Relaxed structures from a DFT study of Co on Ge's site at the 90° Shockley partial in Ge (Fd-3m)

They can include metastable forms and reference structures, such as a clean host or a free molecule. Learned potentials proposed many of the starting structures, and made any amorphous part.

The defect in the dipole's cell (CoGe575), relaxed in r2SCAN:
576
Lattice="19.6782 -19.7375 0.0104 21.9969 19.7375 -0.0297 0 0 16.0607" pbc="T T T"
Ge 20.501 -16.854 0.014
Ge 22.784 -16.016 0.013
Ge 15.733 -13.566 0.013
Ge 22.694 -13.556 0.009
Ge 18.051 -12.737 0.014
Ge 24.974 -12.688 0.006
Ge 11.008 -10.3 0.018
Ge 18.023 -10.268 0.01
Ge 24.951 -10.244 0.003
Ge 20.345 -9.448 0.007
Ge 20.381 -6.984 0.008
Ge 15.733 -6.16 0.003
Ge 22.707 -6.16 0.002
Ge 29.585 -6.169 0.001
Ge 8.614 -6.146 0.009
Ge 15.838 -3.689 0.004
Ge 22.823 -3.697 0.005
Ge 29.623 -3.717 0.028
Ge 3.824 -2.877 0.018
Ge 18.212 -2.88 0.003
Ge 25.158 -2.878 -0.006
Ge 18.524 -0.426 0.01
Ge 1.123 0.415 0.029
Ge 20.858 0.416 -0.008
Ge 35.518 2.818 0.005
Ge 7.673 2.922 -0.006
Ge 21.155 2.87 0.002
Ge 14.358 3.02 0.014
Ge 23.502 3.7 0.003
Ge 37.821 3.704 -0.005
Ge 16.661 3.764 0.002
Ge 30.645 6.087 0.022
Ge 16.721 6.203 0
Ge 23.612 6.163 -0.001
Ge 32.996 6.93 -0.008
Ge 19.027 7.006 -0.005
Ge 25.954 6.972 0.003
Ge 25.984 9.443 -0.003
Ge 19.046 9.456 -0.008
Ge 14.443 10.295 -0.011
Ge 21.35 10.282 -0.012
Ge 28.318 10.255 0.009
Ge 14.404 12.744 -0.006
Ge 21.311 12.742 -0.019
Ge 28.292 12.736 -0.006
Ge 23.617 13.564 -0.016
Ge 23.515 16.027 -0.02
Ge 31.949 -2.983 0.081
Ge 3.49 -0.412 0.081
Ge 7.95 0.451 0.072
Ge 30.612 3.586 0.052
Ge 13.926 0.642 0.275
Ge 32.487 -0.646 0.709
Ge 11.604 0.651 1.303
Ge 34.794 -0.632 1.736
Ge 11.042 3.005 1.84
Ge 12.199 -6.084 1.945
Ge 12.237 -3.579 1.876
Ge 8.716 7.072 1.936
Ge 17.04 -16.857 2.021
Ge 19.335 -16.017 2.023
Ge 19.232 -13.557 2.018
Ge 26.124 -13.523 1.998
Ge 14.502 -12.798 2.02
Ge 21.535 -12.731 2.015
Ge 14.502 -10.3 2.011
Ge 21.503 -10.272 2.012
Ge 28.378 -10.243 1.979
Ge 16.84 -9.464 2.02
Ge 30.69 -9.485 1.994
Ge 9.839 -9.44 2.028
Ge 23.806 -9.436 2.012
Ge 30.68 -7.065 1.994
Ge 16.878 -6.983 2.022
Ge 23.839 -6.983 2.011
Ge 9.845 -6.929 2.013
Ge 19.224 -6.17 2.018
Ge 26.149 -6.166 2.002
Ge 5.03 -3.69 2.032
Ge 19.336 -3.701 2.023
Ge 26.243 -3.711 2.012
Ge 35.214 -3.024 1.996
Ge 21.687 -2.876 2.012
Ge 7.353 -2.827 2.042
Ge 14.683 -2.817 1.99
Ge 21.96 -0.417 2.001
Ge 28.805 -0.449 1.983
Ge 17.494 0.42 2.041
Ge 24.324 0.407 1.956
Ge 39.358 0.414 1.985
Ge 4.263 2.889 2.014
Ge 17.721 2.878 2.013
Ge 24.655 2.861 2.003
Ge 34.168 3.527 2.004
Ge 20.042 3.703 2.012
Ge 27.048 3.651 2.005
Ge 6.508 3.771 1.979
Ge 13.272 3.901 1.994
Ge 34.158 6.049 1.996
Ge 27.126 6.131 2.005
Ge 20.148 6.162 2.003
Ge 13.297 6.308 2.004
Ge 29.49 6.921 2.046
Ge 15.604 7.049 1.998
Ge 22.468 6.992 2.005
Ge 29.507 9.425 2.018
Ge 15.6 9.484 1.994
Ge 22.501 9.457 2
Ge 17.899 10.284 1.995
Ge 24.822 10.279 2.001
Ge 17.855 12.731 1.986
Ge 24.795 12.747 1.995
Ge 20.144 13.557 1.986
Ge 27.117 13.577 2.001
Ge 20.021 16.009 1.965
Ge 22.309 16.845 1.977
Ge 22.008 19.31 1.999
Ge 32.968 -6.271 2.071
Ge 32.944 -3.848 2.123
Ge 28.554 -2.912 2.05
Ge 15.179 -0.384 2.086
Ge 4.667 0.435 2.087
Ge 31.708 2.758 2.123
Ge 7.081 -0.355 2.195
Ge 31.102 0.349 2.434
Ge 11.74 -0.356 3.607
Ge 35.754 0.346 3.838
Ge 11.13 -2.766 3.91
Ge 38.168 -0.44 3.938
Ge 9.886 3.856 3.861
Ge 9.871 6.28 3.92
Ge 20.509 -16.851 4.03
Ge 22.789 -16.01 4.031
Ge 15.724 -13.587 4.022
Ge 22.689 -13.557 4.023
Ge 18.044 -12.752 4.023
Ge 24.977 -12.726 4.016
Ge 11.007 -10.308 4.031
Ge 18.021 -10.283 4.022
Ge 24.94 -10.28 4.014
Ge 20.342 -9.46 4.02
Ge 27.233 -9.462 3.996
Ge 13.335 -9.432 4.011
Ge 20.38 -6.996 4.02
Ge 27.238 -7.033 4.008
Ge 13.353 -6.926 3.987
Ge 29.548 -6.305 4.008
Ge 22.7 -6.165 4.018
Ge 8.682 -6.058 4.031
Ge 15.716 -6.132 4.028
Ge 29.572 -3.899 4.032
Ge 36.33 -3.778 4.027
Ge 22.81 -3.706 4.019
Ge 15.796 -3.649 4.037
Ge 8.669 -3.535 4.023
Ge 3.789 -2.889 4.025
Ge 18.193 -2.865 4.035
Ge 25.131 -2.883 4.018
Ge 3.471 -0.423 4.035
Ge 25.352 -0.424 3.996
Ge 1.144 0.422 4.009
Ge 20.872 0.414 4.044
Ge 27.666 0.379 3.961
Ge 28.164 2.812 4.047
Ge 35.482 2.818 3.985
Ge 14.293 2.91 3.979
Ge 21.166 2.871 4.018
Ge 7.62 3.018 4.013
Ge 16.605 3.712 4.01
Ge 23.515 3.697 4.012
Ge 37.804 3.68 3.99
Ge 16.698 6.168 4.003
Ge 23.623 6.167 4.01
Ge 32.998 6.919 4.016
Ge 19.009 6.983 4.006
Ge 25.967 6.982 4.009
Ge 12.159 7.074 4.01
Ge 19.035 9.437 3.998
Ge 12.151 9.494 4.012
Ge 26.001 9.461 4.006
Ge 14.466 10.244 4.022
Ge 21.338 10.271 4.004
Ge 28.342 10.29 4.018
Ge 14.447 12.665 4.041
Ge 21.303 12.731 3.995
Ge 28.338 12.789 4.006
Ge 16.718 13.518 4.011
Ge 23.606 13.553 3.998
Ge 23.487 16.011 3.989
Ge 18.894 16.843 3.988
Ge 18.501 -0.409 4.092
Ge 14.034 0.447 4.064
Ge 30.644 6.074 4.087
Ge 31.801 -3.006 4.165
Ge 30.609 3.569 4.161
Ge 8.046 0.629 4.299
Ge 31.232 -0.658 4.731
Ge 10.357 0.64 5.341
Ge 28.918 -0.646 5.771
Ge 39.347 0.405 5.943
Ge 10.921 2.982 5.87
Ge 17.013 -16.868 6.033
Ge 19.316 -16.031 6.036
Ge 19.221 -13.568 6.035
Ge 26.121 -13.508 6.038
Ge 14.549 -12.748 6.03
Ge 21.526 -12.743 6.032
Ge 14.526 -10.267 6.016
Ge 21.492 -10.283 6.03
Ge 28.385 -10.255 5.998
Ge 23.796 -9.456 6.022
Ge 30.686 -9.46 6.031
Ge 9.838 -9.449 6.04
Ge 16.86 -9.449 6.027
Ge 16.894 -6.978 6.025
Ge 23.821 -7.007 6.026
Ge 30.68 -7.039 6.04
Ge 9.844 -6.941 6.035
Ge 19.237 -6.167 6.028
Ge 26.127 -6.204 6.019
Ge 12.192 -6.093 6.011
Ge 26.193 -3.766 6.031
Ge 5.009 -3.71 6.024
Ge 19.355 -3.704 6.031
Ge 12.222 -3.589 5.985
Ge 28.496 -3.026 6.021
Ge 21.706 -2.874 6.035
Ge 35.167 -2.935 6.014
Ge 7.314 -2.823 6.018
Ge 34.881 -0.465 5.959
Ge 21.995 -0.42 6.043
Ge 24.331 0.418 6.032
Ge 4.268 2.9 6.027
Ge 17.703 2.878 6.026
Ge 24.64 2.873 6.03
Ge 13.231 3.744 5.996
Ge 20.036 3.698 6.021
Ge 27.013 3.683 6.033
Ge 34.309 3.65 6.033
Ge 6.519 3.793 6.042
Ge 34.227 6.13 6.019
Ge 13.265 6.19 6.002
Ge 20.142 6.162 6.017
Ge 27.112 6.153 6.028
Ge 8.731 7.049 5.955
Ge 15.577 6.979 6.015
Ge 22.467 6.984 6.016
Ge 15.599 9.416 6.02
Ge 22.497 9.449 6.012
Ge 29.5 9.441 6.036
Ge 17.897 10.242 6.01
Ge 24.82 10.267 6.014
Ge 17.874 12.686 6
Ge 24.786 12.735 6.007
Ge 20.15 13.553 6.003
Ge 27.106 13.56 6.01
Ge 20.046 16.012 6.003
Ge 22.329 16.849 6.005
Ge 22.034 19.318 5.981
Ge 32.983 -6.277 6.055
Ge 32.953 -3.857 6.124
Ge 14.635 -2.816 6.069
Ge 6.8 -0.384 6.129
Ge 4.497 0.431 6.067
Ge 17.318 0.43 6.098
Ge 29.471 6.947 6.067
Ge 14.893 -0.346 6.204
Ge 31.986 2.778 6.151
Ge 32.6 0.361 6.462
Ge 10.227 -0.389 7.62
Ge 10.851 -2.803 7.916
Ge 27.974 0.341 7.885
Ge 36.031 0.361 7.933
Ge 9.888 3.843 7.911
Ge 20.501 -16.854 8.045
Ge 22.784 -16.017 8.043
Ge 15.732 -13.57 8.044
Ge 22.694 -13.557 8.04
Ge 18.051 -12.739 8.045
Ge 24.973 -12.69 8.037
Ge 11.007 -10.303 8.049
Ge 18.023 -10.269 8.041
Ge 24.951 -10.246 8.033
Ge 13.344 -9.459 8.026
Ge 20.346 -9.449 8.039
Ge 27.252 -9.427 8.007
Ge 13.378 -6.969 8.002
Ge 20.383 -6.983 8.041
Ge 27.282 -6.986 8.024
Ge 15.732 -6.161 8.034
Ge 22.71 -6.16 8.039
Ge 29.589 -6.184 8.049
Ge 8.612 -6.145 8.039
Ge 36.298 -3.803 8.009
Ge 8.526 -3.668 8.027
Ge 15.837 -3.689 8.035
Ge 22.834 -3.697 8.049
Ge 3.825 -2.878 8.049
Ge 18.211 -2.878 8.035
Ge 18.524 -0.423 8.041
Ge 25.544 -0.429 7.977
Ge 38.336 -0.44 7.984
Ge 20.859 0.417 8.026
Ge 28.216 2.808 7.999
Ge 35.521 2.803 8.041
Ge 7.671 2.919 8.025
Ge 21.154 2.871 8.033
Ge 14.357 3.021 8.045
Ge 23.502 3.7 8.036
Ge 37.821 3.699 8.026
Ge 16.66 3.765 8.033
Ge 16.72 6.203 8.031
Ge 23.611 6.164 8.03
Ge 9.864 6.266 7.964
Ge 32.998 6.926 8.025
Ge 12.163 7.039 8.005
Ge 19.026 7.006 8.027
Ge 25.953 6.972 8.036
Ge 25.982 9.443 8.028
Ge 12.158 9.461 8.011
Ge 19.046 9.456 8.026
Ge 14.467 10.231 8.025
Ge 21.35 10.282 8.02
Ge 28.316 10.257 8.041
Ge 14.452 12.653 8.033
Ge 21.312 12.741 8.015
Ge 28.289 12.738 8.025
Ge 16.726 13.5 7.995
Ge 23.617 13.564 8.016
Ge 23.518 16.026 8.013
Ge 18.874 16.827 8.011
Ge 29.643 -3.736 8.06
Ge 25.177 -2.876 8.051
Ge 3.49 -0.413 8.112
Ge 1.124 0.414 8.062
Ge 7.948 0.45 8.102
Ge 30.636 3.544 8.103
Ge 30.657 6.06 8.061
Ge 31.975 -3.054 8.215
Ge 13.924 0.642 8.305
Ge 32.476 -0.692 8.736
Ge 11.603 0.65 9.335
Ge 34.788 -0.672 9.753
Ge 12.234 -3.579 9.906
Ge 11.041 3.003 9.872
Ge 19.234 -13.556 10.049
Ge 26.123 -13.523 10.029
Ge 21.537 -12.729 10.045
Ge 14.501 -10.303 10.042
Ge 21.508 -10.269 10.043
Ge 28.379 -10.244 10.01
Ge 30.688 -9.489 10.028
Ge 23.813 -9.432 10.043
Ge 30.699 -7.071 10.038
Ge 23.849 -6.98 10.045
Ge 9.844 -6.929 10.043
Ge 19.223 -6.17 10.049
Ge 26.162 -6.161 10.036
Ge 12.198 -6.085 9.974
Ge 35.14 -3.079 10.034
Ge 21.688 -2.875 10.046
Ge 14.68 -2.817 10.019
Ge 28.847 -0.46 10.018
Ge 21.974 -0.418 10.026
Ge 24.348 0.402 9.98
Ge 39.359 0.414 10.018
Ge 4.262 2.889 10.045
Ge 17.719 2.882 10.045
Ge 24.662 2.858 10.031
Ge 34.168 3.516 10.036
Ge 27.058 3.64 10.031
Ge 20.041 3.704 10.042
Ge 6.508 3.771 10.01
Ge 13.271 3.899 10.026
Ge 34.157 6.042 10.027
Ge 27.13 6.123 10.032
Ge 20.146 6.163 10.036
Ge 13.298 6.306 10.037
Ge 15.608 7.037 10.04
Ge 22.466 6.993 10.036
Ge 8.715 7.07 9.967
Ge 29.508 9.421 10.046
Ge 15.608 9.466 10.046
Ge 22.499 9.457 10.032
Ge 17.902 10.282 10.032
Ge 24.821 10.279 10.033
Ge 17.857 12.728 10.03
Ge 24.794 12.748 10.028
Ge 20.146 13.555 10.023
Ge 27.115 13.578 10.032
Ge 20.042 16.008 10.013
Ge 22.323 16.847 10.018
Ge 22.01 19.312 10.033
Ge 17.043 -16.857 10.052
Ge 19.338 -16.016 10.054
Ge 14.501 -12.802 10.05
Ge 16.84 -9.466 10.05
Ge 9.839 -9.44 10.057
Ge 16.877 -6.984 10.053
Ge 33.002 -6.322 10.057
Ge 5.03 -3.689 10.063
Ge 19.336 -3.7 10.054
Ge 26.295 -3.712 10.065
Ge 28.627 -2.911 10.108
Ge 7.354 -2.827 10.073
Ge 15.177 -0.384 10.116
Ge 4.667 0.435 10.118
Ge 17.492 0.423 10.071
Ge 29.493 6.914 10.073
Ge 7.081 -0.355 10.227
Ge 31.734 2.667 10.173
Ge 32.855 -3.942 10.319
Ge 31.153 0.214 10.586
Ge 11.74 -0.356 11.638
Ge 11.13 -2.766 11.941
Ge 35.738 0.341 11.855
Ge 9.886 3.857 11.893
Ge 24.988 -12.709 12.046
Ge 24.962 -10.256 12.045
Ge 20.344 -9.459 12.05
Ge 13.334 -9.432 12.04
Ge 27.26 -9.421 12.025
Ge 20.382 -6.995 12.049
Ge 27.293 -6.978 12.037
Ge 13.352 -6.926 12.017
Ge 22.703 -6.164 12.048
Ge 29.608 -6.189 12.031
Ge 22.819 -3.706 12.047
Co 31.888 -2.776 12.042
Ge 25.366 -0.429 12.024
Ge 38.157 -0.438 11.966
Ge 1.146 0.426 12.041
Ge 27.683 0.367 11.988
Ge 35.484 2.817 12.012
Ge 14.293 2.91 12.011
Ge 21.167 2.871 12.046
Ge 7.62 3.019 12.044
Ge 16.605 3.712 12.047
Ge 23.516 3.697 12.037
Ge 37.806 3.68 12.021
Ge 16.698 6.168 12.046
Ge 23.623 6.166 12.038
Ge 9.872 6.282 11.951
Ge 32.997 6.919 12.043
Ge 19.008 6.984 12.041
Ge 25.968 6.978 12.035
Ge 12.16 7.076 12.042
Ge 19.034 9.438 12.035
Ge 12.152 9.495 12.045
Ge 26.002 9.459 12.035
Ge 21.338 10.271 12.039
Ge 28.342 10.291 12.044
Ge 21.302 12.73 12.032
Ge 28.338 12.789 12.035
Ge 16.702 13.527 12.044
Ge 23.606 13.553 12.032
Ge 23.495 16.013 12.026
Ge 18.883 16.847 12.016
Ge 20.514 -16.845 12.061
Ge 22.794 -16.002 12.062
Ge 15.724 -13.587 12.053
Ge 22.698 -13.546 12.053
Ge 18.045 -12.752 12.054
Ge 11.007 -10.308 12.059
Ge 18.022 -10.283 12.052
Ge 8.683 -6.058 12.061
Ge 15.715 -6.132 12.058
Ge 29.865 -3.756 12.085
Ge 36.312 -3.765 12.052
Ge 15.793 -3.649 12.066
Ge 8.669 -3.535 12.053
Ge 3.795 -2.888 12.06
Ge 18.189 -2.864 12.062
Ge 25.146 -2.888 12.05
Ge 3.472 -0.422 12.067
Ge 18.503 -0.409 12.118
Ge 14.034 0.447 12.095
Ge 20.876 0.414 12.067
Ge 28.171 2.801 12.076
Ge 30.648 6.062 12.108
Ge 14.464 10.252 12.063
Ge 14.428 12.675 12.078
Ge 30.616 3.551 12.177
Ge 8.047 0.63 12.33
Ge 31.184 -0.838 12.992
Ge 10.358 0.641 13.371
Ge 32.762 -3.704 13.907
Ge 28.865 -0.618 13.868
Ge 10.921 2.983 13.901
Ge 14.527 -10.264 14.045
Ge 28.388 -10.246 14.027
Ge 26.132 -6.202 14.044
Ge 12.193 -6.093 14.041
Ge 12.222 -3.589 14.016
Ge 28.527 -3.024 14.019
Ge 35.076 -2.91 13.992
Ge 7.317 -2.822 14.05
Ge 34.864 -0.439 13.987
Ge 39.341 0.408 13.969
Ge 13.232 3.745 14.027
Ge 34.229 6.138 14.046
Ge 13.266 6.192 14.033
Ge 20.144 6.16 14.048
Ge 22.469 6.983 14.046
Ge 8.732 7.057 13.984
Ge 22.499 9.447 14.043
Ge 17.892 10.25 14.043
Ge 24.822 10.265 14.043
Ge 17.86 12.694 14.03
Ge 24.788 12.734 14.037
Ge 20.14 13.556 14.035
Ge 27.108 13.56 14.04
Ge 20.04 16.017 14.027
Ge 22.326 16.852 14.033
Ge 22.03 19.322 14.01
Ge 17.014 -16.865 14.063
Ge 19.317 -16.029 14.066
Ge 19.222 -13.567 14.065
Ge 26.124 -13.503 14.068
Ge 14.55 -12.743 14.06
Ge 21.527 -12.741 14.062
Ge 21.495 -10.282 14.06
Ge 23.799 -9.455 14.051
Ge 9.838 -9.448 14.068
Ge 16.86 -9.447 14.057
Ge 30.685 -9.446 14.058
Ge 16.893 -6.977 14.054
Ge 23.827 -7.007 14.054
Ge 30.684 -7.023 14.053
Ge 9.844 -6.941 14.065
Ge 19.236 -6.167 14.056
Ge 32.947 -6.161 14.051
Ge 26.221 -3.772 14.051
Ge 5.014 -3.71 14.057
Ge 19.351 -3.704 14.056
Ge 21.7 -2.874 14.055
Ge 14.635 -2.816 14.099
Ge 21.99 -0.42 14.067
Ge 4.499 0.433 14.098
Ge 17.321 0.428 14.127
Ge 24.324 0.419 14.05
Ge 4.269 2.903 14.058
Ge 17.706 2.874 14.057
Ge 24.638 2.873 14.056
Ge 20.038 3.696 14.05
Ge 27.01 3.682 14.056
Ge 34.308 3.662 14.057
Ge 6.52 3.797 14.072
Ge 27.112 6.152 14.054
Ge 15.573 6.992 14.055
Ge 29.469 6.952 14.082
Ge 15.59 9.434 14.064
Ge 29.499 9.443 14.059
Ge 6.802 -0.383 14.16
Ge 14.895 -0.347 14.234
Ge 31.98 2.806 14.181
Ge 32.592 0.41 14.518
Ge 10.228 -0.389 15.65
Ge 10.853 -2.803 15.947
Ge 27.902 0.355 15.933
Ge 9.889 3.847 15.941
Ge 27.253 -9.423 16.037
Ge 13.378 -6.967 16.032
Ge 36.254 -3.79 15.992
Ge 25.498 -0.426 16.015
Ge 38.329 -0.433 16.011
Ge 36.027 0.38 15.956
Ge 28.197 2.818 16.035
Ge 9.865 6.271 15.993
Ge 12.164 7.046 16.034
Ge 12.155 9.47 16.036
Ge 16.706 13.516 16.023
Ge 18.844 16.834 16.013
Ge 13.344 -9.457 16.056
Ge 27.281 -6.982 16.053
Ge 8.528 -3.668 16.059
